Relaxed structures from a DFT study of BCl3 adsorbed on α-cristobalite SiO2(101) with 2.4 OSiMe3 and 2.4 OH per nm²

They can include metastable forms and reference structures, such as a clean host or a free molecule. Learned potentials proposed many of the starting structures, and made any amorphous part.

A slab (BC12Cl3H48O64Si36), relaxed in r2SCAN+rVV10 with the first 40 atoms held:
164
Lattice="12.8567 0 0 -2.0524 12.6918 0 0 0 33" pbc="T T F"
H 7.08 2.814 5
H 3.353 5.987 5
H -0.375 9.16 5
H 8.755 12.333 5
H 1.73 0.184 5.474
H 10.859 3.357 5.474
H 7.132 6.53 5.474
H 3.405 9.703 5.474
O 5.86 1.102 6.332
O 2.133 4.275 6.332
O 11.262 7.448 6.332
O 7.535 10.621 6.332
Si 6.589 2.542 6.355
Si 2.862 5.715 6.355
Si -0.866 8.888 6.355
Si 8.264 12.061 6.355
Si 2.254 0.294 6.843
O 9.267 0.518 6.773
Si 11.383 3.467 6.843
O 5.539 3.691 6.773
Si 7.656 6.64 6.843
O 1.812 6.864 6.773
Si 3.929 9.813 6.843
O 10.941 10.037 6.773
O 0 2.816 6.898
O 9.129 5.989 6.898
O 5.402 9.162 6.898
O 1.675 12.335 6.898
Si 5.232 0.017 7.345
O 2.383 1.84 7.29
Si 1.505 3.19 7.345
O 11.512 5.013 7.29
Si 10.634 6.363 7.345
O 7.785 8.186 7.29
Si 6.907 9.536 7.345
O 4.058 11.358 7.29
O 7.806 2.577 7.414
O 4.078 5.75 7.414
O 0.351 8.923 7.414
O 9.48 12.096 7.414
Si 9.103 1.722 7.836
Si 5.375 4.888 7.845
Si 1.65 8.069 7.835
Si 10.781 11.239 7.842
O 10.41 2.67 7.864
O 6.675 5.851 7.87
O 2.959 9.014 7.865
O -0.772 12.191 7.863
O 5.273 0.652 8.829
O 1.556 3.817 8.839
O 10.667 6.975 8.845
O 6.895 10.113 8.874
O 8.889 1.117 9.31
O 5.174 4.269 9.321
O 1.45 7.467 9.312
O 10.596 10.633 9.321
O 0.578 1.816 10.194
O 9.613 5.025 10.22
O 2.331 11.325 10.238
Si 4.937 0.151 10.327
Si 1.181 3.309 10.328
Si 10.279 6.492 10.342
O 5.977 8.217 10.446
Si 6.613 9.714 10.417
O 11.16 0.577 10.545
O 3.678 6.935 10.64
O 0.013 10.154 10.613
Si 9.667 1.154 10.722
O 7.392 3.691 10.68
Si 5.875 4.218 10.775
Si 2.148 7.473 10.761
Si -1.513 10.653 10.754
O 3.787 1.08 10.975
O 0.059 4.268 10.984
O 9.194 7.497 10.99
O 5.523 10.669 11.14
O 6.268 0.247 11.227
Si 12.61 0.855 11.203
Si 5.143 7.117 11.243
O 9.733 2.656 11.318
O 2.471 3.333 11.289
Si 8.87 4.024 11.257
O 11.582 6.492 11.288
O 7.962 9.767 11.291
Si 1.48 10.388 11.252
O 5.933 5.739 11.371
O 2.23 8.96 11.388
O -1.513 12.148 11.377
O 8.866 0.203 11.735
O 5.039 3.26 11.747
O 1.315 6.495 11.708
O 10.557 9.647 11.726
Si 3.663 2.42 11.888
Si -0.037 5.626 11.867
Si 9.163 8.846 11.883
Si 5.418 12.104 11.906
O 12.49 1.501 12.682
O 1.443 11.011 12.743
H 12.184 2.41 12.77
O 8.84 4.633 12.751
O 5.026 7.681 12.859
H 1.078 11.891 12.876
H 8.133 5.225 13.033
H 4.774 8.607 13.014
H 7.394 2.296 13.246
O 3.385 1.976 13.391
O -0.23 5.244 13.409
O 8.943 8.502 13.432
H -1.103 8.237 13.545
O 5.173 11.927 13.482
Cl 3.59 5.48 13.688
H 9.564 11.582 13.779
H 5.796 1.988 13.918
H 0.625 8.105 13.901
C 6.858 1.99 14.149
H 9.851 0.881 14.169
B 4.738 6.806 14.174
C -0.379 7.933 14.303
H 6.606 10.312 14.316
H 10.957 10.631 14.298
C 9.942 10.93 14.57
Si 7.494 0.341 14.721
H 1.102 3.532 14.664
Cl 6.359 6.152 14.725
H 0.423 1.905 14.81
H 9.845 5.974 14.79
Si -0.528 6.139 14.796
Si 8.879 9.42 14.831
H -0.157 12.252 14.764
H 7.037 2.766 14.898
Si 2.874 1.82 14.968
C 9.31 0.576 15.067
C 7.094 9.789 15.139
H 1.573 12.113 15.101
C 1.196 2.577 15.181
H 10.627 4.465 15.247
H -0.487 8.6 15.161
Cl 3.979 7.997 15.326
H 6.573 8.846 15.307
C 0.674 12.689 15.325
C 10.662 5.551 15.374
H 10.003 11.528 15.483
H 7.751 12.39 15.478
H 9.411 1.387 15.796
H 4.35 3.639 15.776
H 1.755 5.819 15.753
H 6.962 10.387 16.042
C 4.098 2.63 16.11
C 0.731 5.825 16.129
H 3.475 12.35 16.066
H 5.024 2.065 16.207
H 1.014 2.751 16.244
C 4.556 12.358 16.208
H 10.514 8.184 16.284
C 9.466 8.473 16.315
H 10.491 5.773 16.428
H 4.868 11.331 16.408
H 0.448 12.545 16.385
H 8.863 7.579 16.476
H 0.55 4.895 16.667
H 0.656 6.644 16.852
H 6.823 0.265 17.096
H 3.653 2.71 17.105
H 9.326 9.122 17.185

A slab (BC12Cl3H48O64Si36), relaxed in r2SCAN+rVV10 with the first 40 atoms held:
164
Lattice="12.8567 0 0 -2.0524 12.6918 0 0 0 33" pbc="T T F"
H 7.08 2.814 5
H 3.353 5.987 5
H -0.375 9.16 5
H 8.755 12.333 5
H 1.73 0.184 5.474
H 10.859 3.357 5.474
H 7.132 6.53 5.474
H 3.405 9.703 5.474
O 5.86 1.102 6.332
O 2.133 4.275 6.332
O 11.262 7.448 6.332
O 7.535 10.621 6.332
Si 6.589 2.542 6.355
Si 2.862 5.715 6.355
Si -0.866 8.888 6.355
Si 8.264 12.061 6.355
Si 2.254 0.294 6.843
O 9.267 0.518 6.773
Si 11.383 3.467 6.843
O 5.539 3.691 6.773
Si 7.656 6.64 6.843
O 1.812 6.864 6.773
Si 3.929 9.813 6.843
O 10.941 10.037 6.773
O 0 2.816 6.898
O 9.129 5.989 6.898
O 5.402 9.162 6.898
O 1.675 12.335 6.898
Si 5.232 0.017 7.345
O 2.383 1.84 7.29
Si 1.505 3.19 7.345
O 11.512 5.013 7.29
Si 10.634 6.363 7.345
O 7.785 8.186 7.29
Si 6.907 9.536 7.345
O 4.058 11.358 7.29
O 7.806 2.577 7.414
O 4.078 5.75 7.414
O 0.351 8.923 7.414
O 9.48 12.096 7.414
Si 9.103 1.722 7.834
Si 5.376 4.891 7.847
Si 1.649 8.069 7.838
O 10.41 2.671 7.866
O 6.681 5.845 7.866
O 2.957 9.015 7.866
Si 10.778 11.235 7.855
O -0.774 12.19 7.865
O 5.281 0.63 8.838
O 1.526 3.807 8.847
O 10.673 7.001 8.829
O 6.936 10.15 8.847
O 8.875 1.122 9.308
O 5.18 4.294 9.334
O 1.428 7.482 9.321
O 10.593 10.646 9.349
O 9.594 5.073 10.215
O 2.122 11.403 10.244
Si 4.839 0.184 10.325
O 0.489 1.881 10.273
Si 1.12 3.366 10.349
Si 10.245 6.552 10.318
O 5.872 8.227 10.261
Si 6.506 9.712 10.341
O 11.09 0.576 10.642
Si 9.594 1.163 10.748
O 7.368 3.76 10.739
O 3.632 6.93 10.668
Si 5.858 4.323 10.801
Si 2.134 7.517 10.77
O -0.111 10.11 10.811
Si -1.622 10.678 10.836
O 3.732 1.217 10.881
O 9.142 7.573 10.905
O 5.398 10.726 10.94
O 0.012 4.367 10.973
O 6.109 0.234 11.317
Si 12.543 0.894 11.279
O 9.687 2.674 11.323
O 2.405 3.424 11.323
Si 8.87 4.066 11.258
O 11.531 6.589 11.286
Si 5.101 7.225 11.272
O 7.768 9.759 11.343
Si 1.396 10.42 11.313
O 5.914 5.834 11.386
O 2.206 9.02 11.371
O -1.563 12.191 11.418
O 8.725 0.246 11.738
Si 3.633 2.51 11.847
O 4.99 3.388 11.784
O 1.277 6.579 11.752
O 10.34 9.76 11.816
Si -0.088 5.722 11.857
Si 8.998 8.86 11.881
Si 5.317 12.065 11.851
O 12.44 1.528 12.768
O 8.916 4.672 12.76
O 5.042 7.829 12.777
O 1.463 11.045 12.808
H 12.06 2.406 12.866
H 8.457 5.499 12.931
H 4.653 8.7 12.906
H 1.077 11.912 12.967
O 3.383 1.993 13.348
O -0.305 5.378 13.413
O 8.726 8.348 13.373
H -0.009 8.46 13.391
O 5.147 11.689 13.404
H 7.663 2.133 13.648
H 11.162 8.176 13.822
H 5.98 1.721 13.981
H 3.877 4.947 14.216
C -0.671 8.112 14.188
H 9.907 0.328 14.285
H 6.38 9.861 14.343
C 6.994 1.677 14.383
H 0.938 3.635 14.412
H 6.868 6.038 14.381
H 2.254 6.803 14.522
H 5.244 3.961 14.733
Si -0.179 6.405 14.729
Cl -1.421 11.751 14.718
Si 5.462 12.619 14.759
Si 3.171 2.649 14.866
C 4.2 4.2 14.947
Si 8.082 8.126 14.884
H 0.811 1.994 15.037
H -0.562 8.819 15.012
C 1.358 2.934 15.134
H 8.463 5.629 15.052
C 7.633 6.333 15.107
C 6.534 9.126 15.132
C 7.289 12.627 15.133
H 5.655 8.481 15.16
H 7.034 2.301 15.28
C 1.578 6.513 15.331
H 7.689 11.641 15.375
H 10.54 5.639 15.713
H 3.428 0.39 15.825
H 1.944 5.585 15.766
H 3.416 11.763 15.829
H 4.157 4.667 15.934
H 9.541 0.589 15.987
C 11.58 5.671 16.039
H 9.554 9.748 15.99
C 3.754 1.394 16.107
H 1.177 3.328 16.138
H 7.176 6.219 16.095
H 1.638 7.29 16.1
H 10.275 8.139 16.1
C 9.336 8.687 16.142
H 6.596 9.66 16.081
C 4.46 11.864 16.132
H 4.839 1.371 16.2
H 11.891 4.646 16.252
H 4.826 10.869 16.384
B -1.204 11.66 16.437
H 11.628 6.238 16.972
H 4.49 12.473 17.038
H 3.337 1.611 17.094
H 8.921 8.576 17.147
Cl 0.042 10.65 17.12
Cl 10.622 12.587 17.492

A slab (BC12Cl3H48O64Si36), relaxed in r2SCAN+rVV10 with the first 40 atoms held:
164
Lattice="12.8567 0 0 -2.0524 12.6918 0 0 0 33" pbc="T T F"
H 7.08 2.814 5
H 3.353 5.987 5
H -0.375 9.16 5
H 8.755 12.333 5
H 1.73 0.184 5.474
H 10.859 3.357 5.474
H 7.132 6.53 5.474
H 3.405 9.703 5.474
O 5.86 1.102 6.332
O 2.133 4.275 6.332
O 11.262 7.448 6.332
O 7.535 10.621 6.332
Si 6.589 2.542 6.355
Si 2.862 5.715 6.355
Si -0.866 8.888 6.355
Si 8.264 12.061 6.355
Si 2.254 0.294 6.843
O 9.267 0.518 6.773
Si 11.383 3.467 6.843
O 5.539 3.691 6.773
Si 7.656 6.64 6.843
O 1.812 6.864 6.773
Si 3.929 9.813 6.843
O 10.941 10.037 6.773
O 0 2.816 6.898
O 9.129 5.989 6.898
O 5.402 9.162 6.898
O 1.675 12.335 6.898
Si 5.232 0.017 7.345
O 2.383 1.84 7.29
Si 1.505 3.19 7.345
O 11.512 5.013 7.29
Si 10.634 6.363 7.345
O 7.785 8.186 7.29
Si 6.907 9.536 7.345
O 4.058 11.358 7.29
O 7.806 2.577 7.414
O 4.078 5.75 7.414
O 0.351 8.923 7.414
O 9.48 12.096 7.414
Si 9.105 1.721 7.841
Si 5.375 4.892 7.844
Si 1.648 8.07 7.835
O 10.41 2.671 7.866
O 6.682 5.842 7.866
O 2.958 9.015 7.865
Si 10.777 11.234 7.853
O -0.775 12.19 7.866
O 5.287 0.631 8.839
O 10.682 7.001 8.828
O 6.964 10.152 8.84
O 1.499 3.794 8.859
O 8.9 1.131 9.326
O 5.157 4.296 9.326
O 1.415 7.487 9.316
O 10.584 10.629 9.339
O 9.634 5.053 10.209
O 5.891 8.212 10.225
O 2.104 11.401 10.213
Si 4.835 0.174 10.32
O 0.478 1.89 10.333
Si 10.261 6.542 10.314
Si 6.52 9.697 10.323
Si 1.121 3.37 10.378
O 3.636 6.935 10.619
O 11.086 0.595 10.728
O 7.37 3.778 10.671
Si 9.582 1.167 10.788
Si 5.858 4.325 10.781
Si 2.144 7.527 10.751
O -0.112 10.074 10.784
Si -1.62 10.653 10.82
O 3.733 1.206 10.886
O 9.14 7.548 10.897
O 5.4 10.716 10.884
O 0.034 4.37 11.05
Si 8.851 4.08 11.243
Si 5.099 7.227 11.238
O 6.095 0.198 11.327
Si 12.562 0.872 11.33
O 2.433 3.426 11.32
O 11.542 6.594 11.288
O 7.767 9.738 11.342
Si 1.389 10.415 11.286
O 9.641 2.676 11.38
O 5.902 5.832 11.377
O 2.221 9.029 11.357
O -1.543 12.166 11.389
O 1.298 6.594 11.745
O 8.701 0.233 11.756
Si 3.655 2.506 11.845
O 5.02 3.369 11.77
O 10.341 9.737 11.803
Si 5.309 12.022 11.835
Si -0.073 5.753 11.89
Si 9 8.837 11.873
O 8.827 4.735 12.725
O 5.012 7.852 12.73
H 8.451 5.615 12.831
H 4.641 8.732 12.844
O 1.435 11.062 12.774
O 12.531 1.423 12.853
H 1.059 11.939 12.902
H 12.132 2.276 13.046
H 0.037 8.599 13.261
O 3.427 2.003 13.354
O 8.726 8.309 13.357
O 5.134 11.548 13.36
O -0.284 5.518 13.471
H 7.647 1.917 13.783
H 11.271 8.309 13.875
H 5.929 1.575 13.993
C -0.529 8.287 14.141
H 4.121 4.941 14.188
H 2.451 6.901 14.163
H 1.095 3.805 14.313
C 6.911 1.474 14.459
H 6.289 9.632 14.515
H 9.776 0.066 14.689
H 5.419 3.878 14.725
Si 0.042 6.61 14.703
Si 5.279 12.383 14.798
Si 3.256 2.704 14.857
Cl 10.356 3.104 14.927
C 4.39 4.183 14.927
H 7.395 5.846 14.91
Si 8.254 8.166 14.941
H -0.357 9.043 14.912
H 0.872 2.209 15.028
H 5.795 8.024 15.027
C 1.465 3.124 15.079
H 9.15 5.827 15.072
C 1.865 6.705 15.063
C 6.528 8.813 15.194
H 6.92 2.068 15.377
C 8.245 6.356 15.373
C 7.037 12.309 15.411
H 2.248 5.797 15.527
H 9.658 10.107 15.592
H 7.378 11.297 15.622
H 3.095 11.537 15.56
H 2.044 7.532 15.757
H 4.367 4.66 15.911
H 3.164 0.51 15.988
C 9.458 9.114 16.003
C 4.108 11.538 15.968
C 3.709 1.444 16.147
H 1.289 3.581 16.056
H 10.936 6 16.13
H 10.413 8.598 16.101
H 4.41 10.498 16.107
H 4.773 1.216 16.166
C -0.836 6.029 16.239
H 6.416 9.176 16.219
H 9.166 0.182 16.345
H -0.496 5.03 16.52
H 8.135 6.236 16.454
B 10.375 2.672 16.607
H 4.081 12.017 16.949
H 9.046 9.245 17.007
H 3.43 1.82 17.135
H -0.602 6.703 17.068
Cl 11.698 1.778 17.297
Cl 9.039 3.151 17.624

A slab (BC12Cl3H48O64Si36), relaxed in r2SCAN+rVV10 with the first 40 atoms held:
164
Lattice="12.8567 0 0 -2.0524 12.6918 0 0 0 33" pbc="T T F"
H 7.08 2.814 5
H 3.353 5.987 5
H -0.375 9.16 5
H 8.755 12.333 5
H 1.73 0.184 5.474
H 10.859 3.357 5.474
H 7.132 6.53 5.474
H 3.405 9.703 5.474
O 5.86 1.102 6.332
O 2.133 4.275 6.332
O 11.262 7.448 6.332
O 7.535 10.621 6.332
Si 6.589 2.542 6.355
Si 2.862 5.715 6.355
Si -0.866 8.888 6.355
Si 8.264 12.061 6.355
Si 2.254 0.294 6.843
O 9.267 0.518 6.773
Si 11.383 3.467 6.843
O 5.539 3.691 6.773
Si 7.656 6.64 6.843
O 1.812 6.864 6.773
Si 3.929 9.813 6.843
O 10.941 10.037 6.773
O 0 2.816 6.898
O 9.129 5.989 6.898
O 5.402 9.162 6.898
O 1.675 12.335 6.898
Si 5.232 0.017 7.345
O 2.383 1.84 7.29
Si 1.505 3.19 7.345
O 11.512 5.013 7.29
Si 10.634 6.363 7.345
O 7.785 8.186 7.29
Si 6.907 9.536 7.345
O 4.058 11.358 7.29
O 7.806 2.577 7.414
O 4.078 5.75 7.414
O 0.351 8.923 7.414
O 9.48 12.096 7.414
Si 9.104 1.721 7.841
Si 5.375 4.892 7.844
Si 1.648 8.07 7.836
O 10.41 2.672 7.866
O 6.682 5.842 7.866
O 2.958 9.015 7.865
Si 10.778 11.234 7.853
O -0.774 12.19 7.865
O 5.283 0.631 8.839
O 10.679 6.995 8.831
O 6.959 10.15 8.842
O 1.508 3.801 8.856
O 8.899 1.13 9.325
O 5.155 4.291 9.324
O 1.42 7.487 9.317
O 10.586 10.634 9.341
O 9.639 5.049 10.226
O 5.908 8.199 10.233
O 2.123 11.385 10.212
Si 4.838 0.165 10.318
O 0.492 1.879 10.297
Si 10.268 6.538 10.322
Si 6.531 9.686 10.326
Si 1.131 3.361 10.37
O 3.646 6.936 10.617
O 11.094 0.598 10.711
O 7.374 3.768 10.658
Si 9.589 1.164 10.783
Si 5.861 4.312 10.776
Si 2.15 7.518 10.752
O -0.106 10.083 10.78
Si -1.615 10.658 10.822
O 3.734 1.185 10.9
O 9.155 7.545 10.914
O 5.406 10.696 10.899
O 0.04 4.35 11.051
Si 8.848 4.072 11.248
Si 5.109 7.215 11.242
O 6.109 0.197 11.314
Si 12.571 0.879 11.309
O 2.439 3.41 11.317
O 11.559 6.583 11.285
O 7.783 9.738 11.336
Si 1.396 10.409 11.287
O 9.638 2.668 11.385
O 5.905 5.816 11.377
O 2.218 9.018 11.366
O -1.541 12.171 11.393
O 8.714 0.218 11.749
O 1.312 6.572 11.74
Si 3.66 2.493 11.849
O 5.029 3.35 11.762
O 10.353 9.738 11.805
Si 5.319 12.019 11.821
Si -0.062 5.736 11.889
Si 9.011 8.839 11.884
O 8.798 4.718 12.734
O 5.025 7.83 12.739
O 12.542 1.474 12.815
H 8.418 5.596 12.84
O 1.446 11.063 12.773
H 4.655 8.709 12.863
H 1.04 11.926 12.901
H 12.147 2.338 12.963
H 0.018 8.569 13.247
O 3.441 2.001 13.363
O 8.732 8.324 13.368
O 5.119 11.568 13.358
O -0.271 5.495 13.469
H 7.745 1.891 13.771
H 11.257 8.282 13.876
H 6.004 1.643 13.955
C -0.541 8.263 14.134
H 4.109 4.951 14.169
H 2.444 6.913 14.184
H 1.095 3.772 14.337
C 6.973 1.502 14.44
H 10.593 1.953 14.548
H 6.321 9.662 14.496
H 9.642 3.454 14.588
H 5.422 3.907 14.712
Si 0.035 6.592 14.707
Si 5.225 12.401 14.774
Si 3.273 2.708 14.866
H 11.396 3.483 14.861
C 4.389 4.202 14.913
H 7.372 5.877 14.901
H -0.366 9.024 14.898
C 10.474 2.921 15.046
Si 8.255 8.189 14.955
H 0.897 2.174 15.063
C 1.478 3.098 15.105
H 9.129 5.842 15.067
C 1.855 6.697 15.078
H 5.791 8.078 15.068
C 6.539 8.86 15.2
H 7.002 2.094 15.356
C 8.227 6.374 15.37
H 2.242 5.785 15.529
Cl 7.176 12.256 15.475
H 9.656 10.117 15.62
H 3.092 11.548 15.595
H 2.022 7.513 15.787
H 4.366 4.687 15.893
H 3.249 0.516 16.009
C 9.467 9.118 16.019
C 4.115 11.553 15.977
H 1.303 3.555 16.081
H 10.922 5.912 16.089
H 10.423 8.602 16.108
H 4.436 10.517 16.097
H 4.837 1.275 16.18
C 3.766 1.467 16.159
C -0.857 6.002 16.23
H 6.45 9.268 16.209
H 8.114 6.241 16.45
B 10.302 2.664 16.56
H -0.477 5.031 16.557
H -0.688 6.708 17.047
H 9.056 9.237 17.025
H 4.122 12.033 16.956
H 3.477 1.841 17.145
Cl 8.842 3.121 17.431
Cl 11.583 1.91 17.5

A slab (C12H48O64Si36), relaxed in r2SCAN+rVV10 with the first 40 atoms held:
160
Lattice="12.8567 0 0 -2.0524 12.6918 0 0 0 29" pbc="T T F"
H 7.08 2.814 5
H 3.353 5.987 5
H -0.375 9.16 5
H 8.755 12.333 5
H 1.73 0.184 5.474
H 10.859 3.357 5.474
H 7.132 6.53 5.474
H 3.405 9.703 5.474
O 5.86 1.102 6.332
O 2.133 4.275 6.332
O 11.262 7.448 6.332
O 7.535 10.621 6.332
Si 6.589 2.542 6.355
Si 2.862 5.715 6.355
Si -0.866 8.888 6.355
Si 8.264 12.061 6.355
Si 2.254 0.294 6.843
O 9.267 0.518 6.773
Si 11.383 3.467 6.843
O 5.539 3.691 6.773
Si 7.656 6.64 6.843
O 1.812 6.864 6.773
Si 3.929 9.813 6.843
O 10.941 10.037 6.773
O 0 2.816 6.898
O 9.129 5.989 6.898
O 5.402 9.162 6.898
O 1.675 12.335 6.898
Si 5.232 0.017 7.345
O 2.383 1.84 7.29
Si 1.505 3.19 7.345
O 11.512 5.013 7.29
Si 10.634 6.363 7.345
O 7.785 8.186 7.29
Si 6.907 9.536 7.345
O 4.058 11.358 7.29
O 7.806 2.577 7.414
O 4.078 5.75 7.414
O 0.351 8.923 7.414
O 9.48 12.096 7.414
Si 9.103 1.723 7.839
Si 1.649 8.068 7.835
Si 10.779 11.237 7.847
O 10.412 2.67 7.866
Si 5.376 4.889 7.854
O 6.68 5.844 7.865
O 2.956 9.017 7.866
O -0.773 12.19 7.866
O 5.277 0.654 8.828
O 1.537 3.803 8.847
O 10.684 6.98 8.837
O 6.92 10.147 8.851
O 8.884 1.139 9.323
O 5.185 4.294 9.344
O 1.427 7.47 9.31
O 10.582 10.641 9.333
O 9.569 5.062 10.234
O 2.152 11.415 10.217
Si 4.847 0.205 10.316
O 0.472 1.88 10.258
Si 1.106 3.364 10.341
Si 10.239 6.532 10.321
O 5.886 8.235 10.304
Si 6.523 9.719 10.361
O 11.087 0.588 10.67
O 3.638 6.922 10.657
O -0.081 10.112 10.731
Si 9.592 1.181 10.771
O 7.343 3.749 10.791
Si 5.834 4.323 10.829
Si 2.141 7.509 10.753
Si -1.592 10.67 10.798
O 3.735 1.223 10.893
O -0.003 4.378 10.938
O 9.134 7.564 10.882
O 5.424 10.726 10.993
O 6.129 0.253 11.29
Si 12.556 0.881 11.273
O 2.366 3.408 11.346
Si 8.844 4.078 11.301
O 11.508 6.574 11.316
Si 5.093 7.229 11.296
O 2.229 9.019 11.334
O 7.816 9.777 11.325
Si 1.418 10.414 11.259
O 9.665 2.685 11.37
O 5.902 5.836 11.404
O -1.542 12.18 11.386
O 1.266 6.591 11.738
O 8.733 0.252 11.76
O 4.941 3.404 11.809
Si -0.087 5.715 11.849
Si 9.041 8.858 11.847
O 10.402 9.73 11.781
Si 3.598 2.506 11.875
Si 5.317 12.086 11.868
O 12.499 1.486 12.777
O 8.886 4.716 12.792
O 4.993 7.83 12.799
O 1.454 11.026 12.76
H 12.118 2.361 12.903
H 8.535 5.602 12.922
H 4.611 8.705 12.915
H 1.018 11.869 12.918
O 8.798 8.342 13.35
O 3.333 1.981 13.363
H 7.487 2.162 13.417
O -0.259 5.338 13.402
O 5.098 11.766 13.429
H 0.222 8.473 13.645
H 5.8 1.884 13.848
H 11.389 8.072 13.959
C 6.823 1.817 14.215
H 9.305 11.309 14.163
H 2.446 6.663 14.289
H 0.998 3.514 14.351
C -0.459 8.023 14.373
H 6.349 9.983 14.398
H 9.741 0.483 14.493
H -0.546 12.377 14.479
Si 7.31 0.101 14.742
H 10.671 10.327 14.688
Si 0.052 6.272 14.756
Si 2.719 1.794 14.892
Si 8.597 9.023 14.859
C 9.629 10.575 14.904
H 6.931 2.523 15.042
H 0.286 2.114 15.146
C 1.156 2.772 15.133
C 1.877 6.277 15.139
H 6.253 8.348 15.053
C 6.782 9.3 15.13
H 1.084 11.997 15.072
C 2.301 -0.001 15.163
C 9.079 0.188 15.311
H -0.425 8.648 15.269
H 2.27 5.292 15.388
H 7.391 11.94 15.722
H 10.859 5.426 15.824
H 3.136 12.033 15.771
H 4.285 3.425 15.889
H 9.595 11.059 15.883
H 8.73 6.824 15.981
H 2.071 6.938 15.989
H 9.164 0.95 16.092
H 4.889 1.786 16.129
C 3.988 2.397 16.113
H 1.198 3.298 16.089
C 11.904 5.516 16.125
H 10.265 7.684 16.131
C 9.184 7.806 16.134
H 6.6 9.708 16.127
C 4.183 12.065 16.074
H -0.154 12.584 16.175
H 4.497 11.039 16.281
H -0.593 4.515 16.365
H -0.915 6.116 17.037
H 4.251 12.632 17.005
H 3.557 2.387 17.117
H 8.889 8.149 17.13
